Relaxed structures: Im-3m W(110) on Fm-3m BaF2(111)

7 cells of W(110) on 3 of BaF2(111), with [1-10] along [10-1]; the film is strained by +2.3% and −2.6% in the plane and +0.4% along its normal. The learned potential PET-MAD placed the film on the substrate, for up to three pairs of terminations. DFT then relaxed up to 6 Å on each side of the interface, with the rest of the substrate held and the rest of the film rigid, and the same atoms of each slab alone.

The interface (Ba18F36W42), relaxed in r2SCAN+rVV10:
96
Lattice="4.3524 0 0 -2.1762 11.3079 0 0 0 48" pbc="T T F"
F 2.177 3.768 7.427
F 0.001 7.537 7.427
F -2.176 11.306 7.427
Ba 2.173 1.251 8.252
Ba -0.003 5.02 8.252
Ba 2.173 8.79 8.252
F -0.001 2.509 9.16
F 2.175 6.278 9.16
F -0.001 10.048 9.16
F 2.177 1.258 10.896
F 0.001 5.027 10.896
F 2.177 8.797 10.896
Ba -0.005 2.512 11.806
Ba 2.172 6.282 11.806
Ba -0.004 10.051 11.806
F 0 0 12.707
F 2.176 3.769 12.707
F 0 7.539 12.707
F 0 2.513 14.484
F 2.176 6.282 14.484
F 0 10.051 14.484
Ba 0 0 15.372
Ba 2.176 3.769 15.372
Ba 0 7.539 15.372
F 2.176 1.256 16.261
F 0 5.026 16.261
F 2.176 8.795 16.261
F 0 0 18.038
F 2.176 3.769 18.038
F 0 7.539 18.038
Ba 2.176 1.256 18.926
Ba 0 5.026 18.926
Ba 2.176 8.795 18.926
F 0 2.513 19.814
F 2.176 6.282 19.814
F 0 10.051 19.814
F 2.176 1.256 21.591
F 0 5.026 21.591
F 2.176 8.795 21.591
Ba 0.001 2.503 22.503
Ba 2.176 6.291 22.485
Ba 0.001 10.053 22.498
F 2.178 3.851 23.337
F 2.177 11.255 23.28
F 0 7.477 23.474
F 0.006 2.795 25.113
F 2.181 1.242 25.177
F 0.001 9.84 25.184
F 2.178 6.317 25.319
Ba 0.004 0.118 25.851
Ba 2.183 3.7 25.967
Ba 0.001 7.526 26.131
F 0.011 4.788 27.195
F 2.174 9.082 27.153
W 2.179 9.3 29.231
W 0.015 4.509 29.252
W 0.009 1.253 29.457
W 2.181 2.845 29.526
W 0.011 10.965 29.499
W 2.185 6.124 29.552
W 0.006 7.703 29.592
W 2.185 4.476 31.631
W 0.008 9.342 31.634
W 2.185 1.248 31.653
W 0.009 2.862 31.672
W 0.011 6.08 31.688
W 2.182 7.721 31.69
W 2.185 10.942 31.662
W 0.009 1.25 33.905
W 2.185 2.865 33.91
W 0.009 4.475 33.895
W 2.186 6.092 33.915
W 0.007 7.716 33.916
W 2.184 9.333 33.895
W 0.009 10.943 33.907
W 2.185 1.249 36.154
W 0.009 2.865 36.154
W 2.185 4.48 36.154
W 0.009 6.096 36.154
W 2.185 7.711 36.154
W 0.009 9.326 36.154
W 2.185 10.942 36.154
W 0.009 1.248 38.387
W 2.185 2.863 38.387
W 0.009 4.478 38.387
W 2.185 6.094 38.387
W 0.009 7.709 38.387
W 2.185 9.325 38.387
W 0.009 10.94 38.387
W 2.183 1.248 40.545
W 0.007 2.863 40.545
W 2.183 4.478 40.545
W 0.007 6.094 40.545
W 2.183 7.709 40.545
W 0.007 9.325 40.545
W 2.184 10.94 40.545

The strained slab of Im-3m W(110) alone (W42), relaxed in r2SCAN+rVV10:
42
Lattice="4.3524 0 0 -2.1762 11.3079 0 0 0 25.6" pbc="T T F"
W 0.029 1.24 7.246
W 2.205 2.855 7.245
W 0.029 4.471 7.245
W 2.205 6.086 7.245
W 0.029 7.701 7.245
W 2.205 9.317 7.245
W 0.029 10.932 7.245
W 2.205 1.242 9.424
W 0.029 2.857 9.424
W 2.205 4.472 9.424
W 0.028 6.088 9.423
W 2.205 7.703 9.423
W 0.028 9.319 9.424
W 2.205 10.934 9.424
W 0.028 1.242 11.675
W 2.205 2.857 11.675
W 0.028 4.472 11.675
W 2.205 6.088 11.675
W 0.029 7.703 11.675
W 2.205 9.319 11.675
W 0.029 10.934 11.675
W 2.205 1.243 13.922
W 0.028 2.858 13.922
W 2.205 4.473 13.922
W 0.029 6.089 13.922
W 2.205 7.704 13.922
W 0.029 9.32 13.922
W 2.205 10.935 13.922
W 0.028 1.241 16.155
W 2.205 2.856 16.155
W 0.028 4.472 16.155
W 2.205 6.087 16.155
W 0.028 7.703 16.155
W 2.205 9.318 16.155
W 0.028 10.933 16.155
W 2.203 1.241 18.313
W 0.027 2.856 18.313
W 2.203 4.472 18.313
W 0.027 6.087 18.313
W 2.203 7.703 18.313
W 0.027 9.318 18.313
W 2.203 10.933 18.313
